Relaxed structures: RaAg2SnSe4

One point defect at a time was put into RaAg2SnSe4: Se-on-Ag antisite; Se-on-Sn antisite; Ra vacancy. The perfect cell has 32 atoms. Its lattice was held, and the atoms relaxed.

RaAg2SnSe4 (I222), relaxed in r2SCAN:
{"group": "I222", "cell": {"a": 7.116, "b": 7.712, "c": 8.659}, "sites": [["Ag", "4i", 0, 0, 0.3256], ["Ra", "2b", 0, 0.5, 0.5], ["Se", "8k", 0.2056, 0.3096, 0.1705], ["Sn", "2d", 0, 0.5, 0]]}

RaAg2SnSe4 (I222), relaxed in PBEsol:
{"group": "I222", "cell": {"a": 7.021, "b": 7.549, "c": 8.522}, "sites": [["Ag", "4i", 0, 0, 0.3255], ["Ra", "2b", 0, 0.5, 0.5], ["Se", "8k", 0.2071, 0.3048, 0.1744], ["Sn", "2d", 0, 0.5, 0]]}

A neutral Se-on-Ag antisite in RaAg2SnSe4 (I222), 32-atom cell, relaxed in r2SCAN:
32
Lattice="7.1163 -7.7121 0 7.1163 7.7121 0 -7.1163 0 8.6593" pbc="T T T"
Ra 3.482 0.016 0.051
Ra 10.751 -0.016 0.051
Se 1.474 2.482 1.314
Ag 3.558 3.856 1.309
Se 5.642 5.231 1.314
Ag 3.558 -3.856 1.475
Se 5.638 -2.39 1.458
Se 8.595 2.39 1.458
Se 4.906 -6.262 2.93
Se 2.21 -1.45 2.93
Se 9.186 -1.493 2.899
Ag 7.116 0 2.87
Se 5.047 1.493 2.899
Se 0 0 3.255
Ra -0.073 -3.649 4.251
Ra 0.073 3.649 4.251
Sn 3.653 0.019 4.429
Sn 3.463 7.693 4.429
Se 2.031 -6.173 5.843
Se 5.085 -1.539 5.843
Ag 0 0 5.904
Ag 7.116 0 5.915
Se -2.228 -1.484 5.97
Se 2.228 1.484 5.97
Ag 3.558 -3.856 7.007
Ag 3.558 3.856 7.029
Se 1.464 -2.255 7.09
Se -1.464 2.255 7.09
Se 5.679 2.44 7.105
Se 1.437 5.272 7.105
Sn 0.004 -3.746 8.552
Sn -0.004 3.746 8.552

A neutral Se-on-Ag antisite in RaAg2SnSe4 (I222), 32-atom cell, relaxed in PBEsol:
32
Lattice="7.0215 -7.549 0 7.0215 7.549 0 -7.0215 0 8.5216" pbc="T T T"
Ra 3.442 0.013 0.045
Ra 10.601 -0.013 0.045
Se 1.459 2.392 1.334
Ag 3.511 3.775 1.308
Se 5.562 5.157 1.334
Ag 3.511 -3.775 1.476
Se 5.555 -2.305 1.467
Se 8.488 2.305 1.467
Se 4.843 -6.082 2.84
Se 2.178 -1.467 2.84
Se 9.052 -1.496 2.819
Ag 7.021 0 2.818
Se 4.991 1.496 2.819
Se 0 0 3.176
Ra -0.062 -3.581 4.191
Ra 0.062 3.581 4.191
Sn 3.601 0.013 4.36
Sn 3.42 7.536 4.36
Se 1.991 -5.999 5.789
Se 5.031 -1.55 5.789
Ag 0 0 5.797
Ag 7.021 0 5.817
Se -2.182 -1.494 5.907
Se 2.182 1.494 5.907
Ag 3.511 -3.775 6.906
Se 1.464 -2.164 6.933
Se -1.464 2.164 6.933
Ag 3.511 3.775 6.941
Se 5.594 2.347 6.957
Se 1.427 5.202 6.957
Sn 0.014 -3.665 8.41
Sn -0.014 3.665 8.41

A neutral Se-on-Sn antisite in RaAg2SnSe4 (I222), 32-atom cell, relaxed in r2SCAN:
{"group": "F222", "cell": {"a": 14.233, "b": 15.424, "c": 17.319}, "sites": [["Ag", "16k", 0.0013, 0.2485, 0.1623], ["Ag", "16k", 0.2493, 0.0004, 0.0877], ["Ra", "8g", 0, 0, 0.2504], ["Ra", "8h", 0.25, 0.25, 0.0013], ["Se", "4c", 0.25, 0.25, 0.25], ["Se", "16k", 0.1025, 0.0953, 0.9145], ["Se", "16k", 0.1028, 0.0951, 0.4147], ["Se", "16k", 0.1462, 0.1558, 0.6645], ["Se", "16k", 0.1483, 0.1536, 0.1641], ["Sn", "4a", 0, 0, 0], ["Sn", "4b", 0, 0, 0.5], ["Sn", "4d", 0.25, 0.25, 0.75]]}

A neutral Se-on-Sn antisite in RaAg2SnSe4 (I222), 32-atom cell, relaxed in PBEsol:
{"group": "F222", "cell": {"a": 14.043, "b": 15.098, "c": 17.043}, "sites": [["Ag", "16k", 0.0028, 0.2481, 0.1623], ["Ag", "16k", 0.2491, 0.0003, 0.9122], ["Ra", "8g", 0, 0, 0.2502], ["Ra", "8h", 0.25, 0.25, 0.0015], ["Se", "4c", 0.25, 0.25, 0.25], ["Se", "16k", 0.1029, 0.098, 0.9124], ["Se", "16k", 0.1038, 0.0972, 0.4126], ["Se", "16k", 0.1446, 0.1541, 0.6624], ["Se", "16k", 0.1495, 0.1506, 0.1625], ["Sn", "4a", 0, 0, 0], ["Sn", "4b", 0, 0, 0.5], ["Sn", "4d", 0.25, 0.25, 0.75]]}

A neutral Ra vacancy in RaAg2SnSe4 (I222), 32-atom cell, relaxed in r2SCAN:
{"group": "F222", "cell": {"a": 14.233, "b": 15.424, "c": 17.319}, "sites": [["Ag", "16k", 0.0084, 0.2296, 0.0833], ["Ag", "16k", 0.2488, 0.0015, 0.8393], ["Ra", "4b", 0, 0, 0.5], ["Ra", "4c", 0.25, 0.25, 0.25], ["Ra", "4d", 0.25, 0.25, 0.75], ["Se", "16k", 0.1029, 0.0947, 0.6638], ["Se", "16k", 0.1052, 0.0969, 0.168], ["Se", "16k", 0.144, 0.1603, 0.4181], ["Se", "16k", 0.1476, 0.1481, 0.914], ["Sn", "8g", 0, 0, 0.2489], ["Sn", "8h", 0.25, 0.25, 0.5069]]}

A neutral Ra vacancy in RaAg2SnSe4 (I222), 32-atom cell, relaxed in PBEsol:
{"group": "F222", "cell": {"a": 14.043, "b": 15.098, "c": 17.043}, "sites": [["Ag", "16k", 0.0082, 0.2322, 0.0843], ["Ag", "16k", 0.25, 0.0017, 0.6607], ["Ra", "4b", 0, 0, 0.5], ["Ra", "4c", 0.25, 0.25, 0.25], ["Ra", "4d", 0.25, 0.25, 0.75], ["Se", "16k", 0.1029, 0.098, 0.6616], ["Se", "16k", 0.1064, 0.0983, 0.1655], ["Se", "16k", 0.1444, 0.1569, 0.4158], ["Se", "16k", 0.1455, 0.1456, 0.9131], ["Sn", "8g", 0, 0, 0.2491], ["Sn", "8h", 0.25, 0.25, 0.5071]]}
